Relaxed structures: Cmcm CrB(010) on I41/amd MoB(001)

9 cells of CrB(010) on 8 of MoB(001), with [100] along [1-10]; the film is strained by +1.3% and +1.1% in the plane and −0.4% along its normal. The learned potential PET-MAD placed the film on the substrate, for up to three pairs of terminations. DFT then relaxed up to 6 Å on each side of the interface, with the rest of the substrate held and the rest of the film rigid, and the same atoms of each slab alone.

The interface (102 B, 54 Cr and 48 Mo atoms), relaxed in r2SCAN+rVV10:
204
Lattice="6.2301 6.2301 0 -6.2301 6.2301 0 0 0 35.84" pbc="T T F"
B -1.557 3.119 6.535
B 1.558 3.119 6.535
B -4.672 6.234 6.535
B -1.557 6.234 6.535
B 1.558 6.234 6.535
B 4.673 6.234 6.535
B -1.557 9.349 6.535
B 1.558 9.349 6.535
Mo 0 1.559 6.865
Mo -3.115 4.674 6.865
Mo 0 4.674 6.865
Mo 3.115 4.674 6.865
Mo -3.115 7.789 6.865
Mo 0 7.789 6.865
Mo 3.115 7.789 6.865
Mo 0 10.904 6.865
Mo -1.558 3.115 8.765
Mo 1.557 3.115 8.765
Mo -4.673 6.23 8.765
Mo -1.558 6.23 8.765
Mo 1.557 6.23 8.765
Mo 4.672 6.23 8.765
Mo -1.558 9.345 8.765
Mo 1.557 9.345 8.765
B -0.002 1.557 9.397
B -3.117 4.672 9.397
B -0.002 4.672 9.397
B 3.113 4.672 9.397
B -3.117 7.787 9.397
B -0.002 7.787 9.397
B 3.113 7.787 9.397
B -0.002 10.902 9.397
B 1.556 1.558 10.469
B -1.559 4.673 10.469
B 1.556 4.673 10.469
B 4.671 4.673 10.469
B -1.559 7.788 10.469
B 1.556 7.788 10.469
B 4.671 7.788 10.469
B 1.556 10.903 10.469
Mo -0.001 0.002 11.168
Mo -3.116 3.117 11.168
Mo -0.001 3.117 11.168
Mo 3.114 3.117 11.168
Mo -3.116 6.232 11.168
Mo -0.001 6.232 11.168
Mo 3.114 6.232 11.168
Mo -0.001 9.347 11.168
Mo -4.683 4.687 12.934
Mo -1.552 4.688 12.935
Mo 1.551 7.774 12.935
Mo 4.68 7.775 12.935
Mo 1.565 1.572 12.978
Mo 1.563 4.663 12.979
Mo -1.564 7.8 12.977
Mo -1.567 10.89 12.978
B -3.116 3.116 13.605
B -0.001 0.001 13.681
B 0.022 3.116 13.661
B 3.114 3.117 13.725
B -3.117 6.238 13.671
B -0.001 6.231 13.681
B 3.115 6.223 13.674
B -0.024 9.347 13.66
B -3.117 4.672 14.65
B 0.006 1.552 14.698
B 0.006 4.676 14.693
B 3.112 4.674 14.746
B -3.115 7.788 14.743
B -0.008 7.786 14.692
B 3.115 7.789 14.652
B -0.008 10.91 14.698
Mo -1.548 3.113 15.293
Mo 1.546 9.348 15.292
Mo -4.66 6.246 15.413
Mo -1.574 6.243 15.411
Mo 1.572 6.218 15.415
Mo 4.658 6.214 15.417
Mo 1.58 3.111 15.48
Mo -1.582 9.352 15.479
Mo -0.016 1.563 17.203
Mo -3.106 4.602 17.156
Mo -0.011 4.657 17.194
Mo 0.007 7.806 17.184
Mo 3.104 7.857 17.164
Mo 0.016 10.898 17.21
Mo 3.115 4.705 17.437
Mo -3.116 7.753 17.434
B -1.538 3.108 17.455
B 1.537 9.351 17.455
B -4.637 6.184 17.735
B -1.59 6.2 17.727
B 1.585 6.26 17.739
B 4.637 6.274 17.745
B 1.332 3.117 18.32
B -1.334 9.331 18.319
Cr -1.043 3.136 19.443
Cr -3.109 5.341 19.427
Cr 3.109 7.096 19.429
Cr 1.043 9.299 19.442
Cr 1.092 1.098 19.472
Cr 1.058 5.128 19.489
Cr -1.053 7.304 19.486
Cr -1.094 11.339 19.474
Cr -3.115 9.335 19.565
B -1.027 1.03 20.032
B 3.115 9.333 20.024
B 1.026 11.405 20.031
B 1.034 3.105 20.145
B 3.107 5.132 20.134
B -1.037 5.193 20.085
B 1.039 7.241 20.086
B -3.105 7.305 20.131
B -1.034 9.331 20.144
B -4.141 4.151 21.006
B 4.141 8.285 21.008
B 0 12.448 21.024
B -0.028 4.144 21.1
B -2.065 6.231 21.105
B 2.067 6.205 21.108
B 0.028 8.291 21.099
B -4.155 8.298 21.155
B -2.074 10.367 21.156
Cr -0.025 2.051 21.713
Cr -2.102 4.138 21.696
Cr 2.06 4.142 21.75
Cr -4.166 6.213 21.714
Cr 0 6.218 21.718
Cr 4.166 6.222 21.715
Cr -2.059 8.293 21.748
Cr 2.102 8.298 21.696
Cr 0.026 10.384 21.713
Cr -0.005 4.138 23.345
Cr -2.079 6.212 23.342
Cr 2.08 6.223 23.343
Cr 0.005 8.298 23.345
Cr 4.151 8.297 23.324
Cr 2.08 10.369 23.324
Cr 0.001 12.448 23.326
Cr -4.16 8.29 23.358
Cr -2.069 10.375 23.358
B 0 2.064 23.958
B -2.076 4.141 23.958
B 2.077 4.141 23.958
B -4.153 6.218 23.958
B 0 6.218 23.958
B 4.154 6.218 23.958
B -2.076 8.294 23.958
B 2.077 8.294 23.958
B 0 10.371 23.958
B -1.038 3.103 24.973
B -3.115 5.18 24.973
B 1.038 5.18 24.973
B -5.192 7.256 24.973
B -1.039 7.256 24.973
B 3.115 7.256 24.973
B -3.115 9.333 24.973
B 1.038 9.333 24.973
B -1.038 11.41 24.973
Cr 1.039 3.104 25.586
Cr -1.038 5.181 25.586
Cr 3.115 5.181 25.586
Cr -3.115 7.257 25.586
Cr 1.039 7.257 25.586
Cr 5.192 7.257 25.586
Cr -1.038 9.334 25.586
Cr 3.115 9.334 25.586
Cr 1.039 11.411 25.586
Cr -1.036 3.103 27.191
Cr -3.113 5.179 27.191
Cr 1.041 5.179 27.191
Cr -5.189 7.256 27.191
Cr -1.036 7.256 27.191
Cr 3.117 7.256 27.191
Cr -3.113 9.333 27.191
Cr 1.041 9.333 27.191
Cr -1.036 11.409 27.191
B 1.038 3.102 27.824
B -1.038 5.178 27.824
B 3.115 5.178 27.824
B -3.115 7.255 27.824
B 1.038 7.255 27.824
B 5.192 7.255 27.824
B -1.038 9.332 27.824
B 3.115 9.332 27.824
B 1.038 11.408 27.824
B -0.001 4.14 28.906
B -2.078 6.217 28.906
B 2.076 6.217 28.906
B -4.154 8.293 28.906
B -0.001 8.293 28.906
B 4.152 8.293 28.906
B -2.078 10.37 28.906
B 2.076 10.37 28.906
B -0.001 12.447 28.906
Cr -0.001 2.064 29.328
Cr -2.078 4.141 29.328
Cr 2.075 4.141 29.328
Cr -4.155 6.218 29.328
Cr -0.001 6.218 29.328
Cr 4.152 6.218 29.328
Cr -2.078 8.294 29.328
Cr 2.075 8.294 29.328
Cr -0.002 10.371 29.328

The strained slab of Cmcm CrB(010) alone (54 B and 54 Cr atoms), relaxed in r2SCAN+rVV10:
108
Lattice="6.2301 6.2301 0 -6.2301 6.2301 0 0 0 23.04" pbc="T T F"
Cr -1.037 3.103 6.661
Cr -3.114 5.179 6.661
Cr 1.04 5.179 6.661
Cr -5.191 7.256 6.661
Cr -1.037 7.256 6.661
Cr 3.116 7.256 6.661
Cr -3.114 9.333 6.661
Cr 1.039 9.333 6.661
Cr -1.037 11.41 6.661
B 1.039 3.103 7.053
B -1.037 5.179 7.053
B 3.116 5.179 7.053
B -3.114 7.256 7.053
B 1.04 7.256 7.053
B 5.193 7.256 7.053
B -1.037 9.333 7.053
B 3.116 9.333 7.053
B 1.04 11.409 7.053
B 0.001 4.141 8.132
B -2.075 6.218 8.132
B 2.078 6.218 8.132
B -4.152 8.294 8.132
B 0.001 8.294 8.132
B 4.155 8.294 8.132
B -2.075 10.371 8.132
B 2.078 10.371 8.132
B 0.001 12.448 8.132
Cr 0.001 2.064 8.789
Cr -2.075 4.141 8.79
Cr 2.078 4.141 8.789
Cr -4.152 6.218 8.79
Cr 0.001 6.218 8.789
Cr 4.155 6.218 8.79
Cr -2.075 8.294 8.789
Cr 2.078 8.294 8.789
Cr 0.001 10.371 8.789
Cr 0.001 4.141 10.39
Cr -2.076 6.218 10.39
Cr 2.078 6.218 10.39
Cr -4.152 8.294 10.39
Cr 0.001 8.294 10.39
Cr 4.154 8.294 10.39
Cr -2.076 10.371 10.39
Cr 2.078 10.371 10.39
Cr 0.001 12.448 10.39
B 0.001 2.064 11.014
B -2.075 4.141 11.014
B 2.078 4.141 11.014
B -4.152 6.218 11.014
B 0.001 6.218 11.014
B 4.155 6.218 11.014
B -2.075 8.294 11.014
B 2.078 8.294 11.014
B 0.001 10.371 11.014
B -1.038 3.103 12.029
B -3.114 5.18 12.029
B 1.039 5.18 12.029
B -5.191 7.256 12.029
B -1.038 7.256 12.029
B 3.116 7.256 12.029
B -3.114 9.333 12.029
B 1.039 9.333 12.029
B -1.038 11.41 12.029
Cr 1.04 3.104 12.643
Cr -1.037 5.181 12.643
Cr 3.116 5.181 12.643
Cr -3.114 7.257 12.643
Cr 1.04 7.257 12.643
Cr 5.193 7.257 12.643
Cr -1.037 9.334 12.643
Cr 3.116 9.334 12.643
Cr 1.04 11.411 12.643
Cr -1.035 3.103 14.247
Cr -3.112 5.179 14.247
Cr 1.042 5.179 14.247
Cr -5.189 7.256 14.247
Cr -1.035 7.256 14.247
Cr 3.118 7.256 14.247
Cr -3.112 9.333 14.247
Cr 1.042 9.333 14.247
Cr -1.035 11.409 14.247
B 1.039 3.102 14.88
B -1.037 5.178 14.88
B 3.116 5.178 14.88
B -3.114 7.255 14.88
B 1.039 7.255 14.88
B 5.193 7.255 14.88
B -1.037 9.332 14.88
B 3.116 9.332 14.88
B 1.039 11.408 14.88
B 0 4.14 15.963
B -2.077 6.217 15.963
B 2.077 6.217 15.963
B -4.154 8.293 15.963
B 0 8.293 15.963
B 4.153 8.293 15.963
B -2.077 10.37 15.963
B 2.077 10.37 15.963
B 0 12.447 15.963
Cr -0.001 2.064 16.384
Cr -2.077 4.141 16.384
Cr 2.076 4.141 16.384
Cr -4.154 6.218 16.384
Cr -0.001 6.218 16.384
Cr 4.153 6.218 16.384
Cr -2.077 8.294 16.384
Cr 2.076 8.294 16.384
Cr -0.001 10.371 16.384

The interface (102 B, 54 Cr and 48 Mo atoms), relaxed in r2SCAN+rVV10:
204
Lattice="6.2301 6.2301 0 -6.2301 6.2301 0 0 0 36" pbc="T T F"
B -1.557 3.119 6.554
B 1.558 3.119 6.554
B -4.672 6.234 6.554
B -1.557 6.234 6.554
B 1.558 6.234 6.554
B 4.673 6.234 6.554
B -1.557 9.349 6.554
B 1.558 9.349 6.554
Mo 0 1.559 6.884
Mo -3.115 4.674 6.884
Mo 0 4.674 6.884
Mo 3.115 4.674 6.884
Mo -3.115 7.789 6.884
Mo 0 7.789 6.884
Mo 3.115 7.789 6.884
Mo 0 10.904 6.884
Mo -1.558 3.115 8.784
Mo 1.557 3.115 8.784
Mo -4.673 6.23 8.784
Mo -1.558 6.23 8.784
Mo 1.557 6.23 8.784
Mo 4.672 6.23 8.784
Mo -1.558 9.345 8.784
Mo 1.557 9.345 8.784
B -0.002 1.557 9.416
B -3.117 4.672 9.416
B -0.002 4.672 9.416
B 3.113 4.672 9.416
B -3.117 7.787 9.416
B -0.002 7.787 9.416
B 3.113 7.787 9.416
B -0.002 10.902 9.416
B 1.556 1.558 10.488
B -1.559 4.673 10.488
B 1.556 4.673 10.488
B 4.671 4.673 10.488
B -1.559 7.788 10.488
B 1.556 7.788 10.488
B 4.671 7.788 10.488
B 1.556 10.903 10.488
Mo -0.001 0.002 11.187
Mo -3.116 3.117 11.187
Mo -0.001 3.117 11.187
Mo 3.114 3.117 11.187
Mo -3.116 6.232 11.187
Mo -0.001 6.232 11.187
Mo 3.114 6.232 11.187
Mo -0.001 9.347 11.187
Mo -4.675 4.685 12.963
Mo -1.56 4.687 12.986
Mo 1.555 4.683 12.966
Mo 4.671 4.689 12.986
Mo -4.674 7.778 12.967
Mo -1.559 7.773 12.986
Mo 1.556 7.776 12.962
Mo 4.67 7.774 12.987
B -3.11 3.115 13.661
B -0.004 3.115 13.669
B 3.115 3.117 13.669
B -3.114 6.23 13.709
B -0.007 6.231 13.709
B 3.117 6.231 13.71
B 6.224 6.231 13.71
B -0.01 9.345 13.66
B 0.001 1.559 14.705
B -3.118 4.676 14.71
B 0 4.672 14.701
B 3.111 4.673 14.703
B -3.12 7.788 14.701
B -0.003 7.784 14.71
B 3.112 7.785 14.712
B -0.003 10.905 14.712
Mo 1.553 9.343 15.335
Mo -1.559 3.114 15.399
Mo 1.554 3.115 15.379
Mo -4.676 6.231 15.42
Mo 1.553 6.229 15.419
Mo -1.561 9.344 15.398
Mo -1.561 6.229 15.501
Mo 4.673 6.234 15.5
Mo -0.002 1.555 17.238
Mo -3.139 4.646 17.247
Mo -0.01 4.677 17.224
Mo 3.122 4.686 17.221
Mo -3.115 7.776 17.223
Mo 0.021 7.815 17.27
Mo 3.092 7.812 17.259
Mo 0.016 10.876 17.262
B 1.556 9.346 17.485
B 1.57 3.128 17.596
B -1.536 3.111 17.737
B 1.555 6.198 17.747
B -4.678 6.253 17.75
B -1.594 9.346 17.733
B -1.569 6.222 18.121
B 4.664 6.223 18.129
B -2.589 3.1 19.091
B -4.694 5.204 19.1
B 1.525 7.217 19.114
B -0.575 9.316 19.106
B -0.577 0.99 19.294
B 1.514 3.079 19.299
B -0.584 5.206 19.29
B 3.644 5.199 19.303
B -2.583 7.212 19.291
Cr 1.527 9.32 19.563
Cr -0.565 3.103 19.689
Cr 1.529 5.175 19.663
Cr -4.691 7.236 19.681
Cr -2.609 9.316 19.671
Cr 3.605 7.256 19.843
Cr -0.54 11.394 19.845
Cr -2.63 5.161 19.852
Cr -0.542 7.25 19.852
Cr -2.62 3.089 21.332
Cr -4.7 5.172 21.332
Cr 1.526 7.238 21.336
Cr -0.552 9.321 21.336
Cr -0.548 1.013 21.413
Cr 1.527 3.09 21.392
Cr -0.548 5.167 21.41
Cr 3.606 5.168 21.414
Cr -2.624 7.245 21.411
B -0.545 3.092 21.984
B -2.623 5.169 22.03
B 1.528 5.165 21.977
B -4.7 7.247 21.981
B -0.549 7.242 22.031
B 3.607 7.24 22.026
B -2.627 9.32 21.98
B 1.528 9.32 21.951
B -0.552 11.399 22.027
B 0.494 2.055 23.002
B -1.586 4.12 23.007
B 2.563 4.125 23
B -3.672 6.207 23.006
B 0.5 6.203 23.005
B 4.643 6.205 23.026
B -1.589 8.291 23.007
B 2.558 8.289 22.983
B 0.498 10.351 22.984
Cr -1.593 2.062 23.62
Cr -3.669 4.122 23.608
Cr 0.493 4.126 23.625
Cr -5.73 6.198 23.621
Cr -1.587 6.205 23.635
Cr 2.557 6.211 23.622
Cr -3.666 8.286 23.625
Cr 0.496 8.288 23.609
Cr -1.582 10.348 23.621
Cr 0.49 2.051 25.25
Cr -1.587 4.128 25.25
Cr 2.566 4.128 25.25
Cr -3.664 6.205 25.25
Cr 0.49 6.205 25.25
Cr 4.643 6.205 25.25
Cr -1.587 8.281 25.25
Cr 2.566 8.281 25.25
Cr 0.49 10.358 25.25
B -1.588 2.051 25.859
B -3.665 4.128 25.859
B 0.489 4.128 25.859
B -5.742 6.204 25.859
B -1.588 6.204 25.859
B 2.565 6.204 25.859
B -3.665 8.281 25.859
B 0.489 8.281 25.859
B -1.588 10.358 25.859
B -0.55 1.012 26.918
B -2.627 3.089 26.918
B 1.526 3.089 26.918
B -4.704 5.166 26.918
B -0.55 5.166 26.918
B 3.603 5.166 26.918
B -2.627 7.242 26.918
B 1.526 7.242 26.918
B -0.55 9.319 26.918
Cr -0.55 3.089 27.458
Cr -2.626 5.165 27.458
Cr 1.527 5.165 27.458
Cr -4.703 7.242 27.458
Cr -0.55 7.242 27.458
Cr 3.604 7.242 27.458
Cr -2.626 9.319 27.458
Cr 1.527 9.319 27.458
Cr -0.55 11.395 27.458
Cr -0.548 1.015 29.187
Cr -2.625 3.091 29.187
Cr 1.528 3.091 29.187
Cr -4.702 5.168 29.187
Cr -0.548 5.168 29.187
Cr 3.605 5.168 29.187
Cr -2.625 7.245 29.187
Cr 1.528 7.245 29.187
Cr -0.548 9.321 29.187
B -0.548 3.09 29.526
B -2.625 5.167 29.526
B 1.528 5.167 29.526
B -4.702 7.244 29.526
B -0.548 7.244 29.526
B 3.605 7.244 29.526
B -2.625 9.32 29.526
B 1.528 9.32 29.526
B -0.548 11.397 29.526

The strained slab of Cmcm CrB(010) alone (54 B and 54 Cr atoms), relaxed in r2SCAN+rVV10:
108
Lattice="6.2301 6.2301 0 -6.2301 6.2301 0 0 0 24" pbc="T T F"
B -0.605 0.954 6.853
B -2.682 3.031 6.853
B 1.471 3.031 6.853
B -4.759 5.108 6.853
B -0.605 5.107 6.853
B 3.548 5.107 6.853
B -2.682 7.184 6.853
B 1.471 7.184 6.853
B -0.605 9.261 6.853
Cr -0.605 3.031 7.268
Cr -2.682 5.108 7.268
Cr 1.472 5.108 7.268
Cr -4.758 7.184 7.268
Cr -0.605 7.184 7.268
Cr 3.548 7.184 7.268
Cr -2.682 9.261 7.268
Cr 1.472 9.261 7.268
Cr -0.605 11.338 7.268
Cr -0.606 0.954 8.954
Cr -2.682 3.03 8.954
Cr 1.471 3.03 8.954
Cr -4.759 5.107 8.954
Cr -0.606 5.107 8.954
Cr 3.548 5.107 8.954
Cr -2.682 7.184 8.954
Cr 1.471 7.184 8.954
Cr -0.605 9.261 8.954
B -0.605 3.03 9.543
B -2.682 5.107 9.543
B 1.471 5.107 9.543
B -4.759 7.184 9.543
B -0.605 7.184 9.543
B 3.548 7.184 9.543
B -2.682 9.261 9.543
B 1.471 9.261 9.543
B -0.605 11.337 9.543
B 0.433 1.992 10.563
B -1.644 4.069 10.563
B 2.51 4.069 10.563
B -3.721 6.146 10.563
B 0.433 6.146 10.563
B 4.586 6.146 10.563
B -1.644 8.222 10.563
B 2.51 8.222 10.563
B 0.433 10.299 10.563
Cr -1.644 1.992 11.181
Cr -3.721 4.069 11.181
Cr 0.433 4.069 11.181
Cr -5.797 6.146 11.181
Cr -1.644 6.146 11.181
Cr 2.51 6.146 11.181
Cr -3.721 8.222 11.181
Cr 0.433 8.222 11.181
Cr -1.644 10.299 11.181
Cr 0.433 1.992 12.809
Cr -1.643 4.069 12.809
Cr 2.51 4.069 12.809
Cr -3.72 6.146 12.809
Cr 0.433 6.146 12.809
Cr 4.587 6.146 12.809
Cr -1.643 8.222 12.809
Cr 2.51 8.222 12.809
Cr 0.433 10.299 12.809
B -1.644 1.992 13.418
B -3.721 4.069 13.418
B 0.432 4.069 13.418
B -5.798 6.145 13.418
B -1.645 6.145 13.418
B 2.509 6.145 13.418
B -3.721 8.222 13.418
B 0.432 8.222 13.418
B -1.645 10.299 13.418
B -0.607 0.953 14.476
B -2.683 3.03 14.476
B 1.47 3.03 14.476
B -4.76 5.107 14.476
B -0.607 5.107 14.476
B 3.547 5.107 14.476
B -2.683 7.183 14.476
B 1.47 7.183 14.476
B -0.607 9.26 14.476
Cr -0.606 3.03 15.016
Cr -2.683 5.106 15.016
Cr 1.471 5.106 15.016
Cr -4.76 7.183 15.016
Cr -0.606 7.183 15.016
Cr 3.547 7.183 15.016
Cr -2.683 9.26 15.016
Cr 1.471 9.26 15.016
Cr -0.606 11.336 15.016
Cr -0.605 0.956 16.745
Cr -2.681 3.032 16.745
Cr 1.472 3.032 16.745
Cr -4.758 5.109 16.745
Cr -0.605 5.109 16.745
Cr 3.549 5.109 16.745
Cr -2.681 7.186 16.745
Cr 1.472 7.186 16.745
Cr -0.605 9.262 16.745
B -0.605 3.031 17.084
B -2.682 5.108 17.084
B 1.472 5.108 17.084
B -4.758 7.185 17.084
B -0.605 7.185 17.084
B 3.549 7.185 17.084
B -2.682 9.261 17.084
B 1.472 9.261 17.084
B -0.605 11.338 17.084
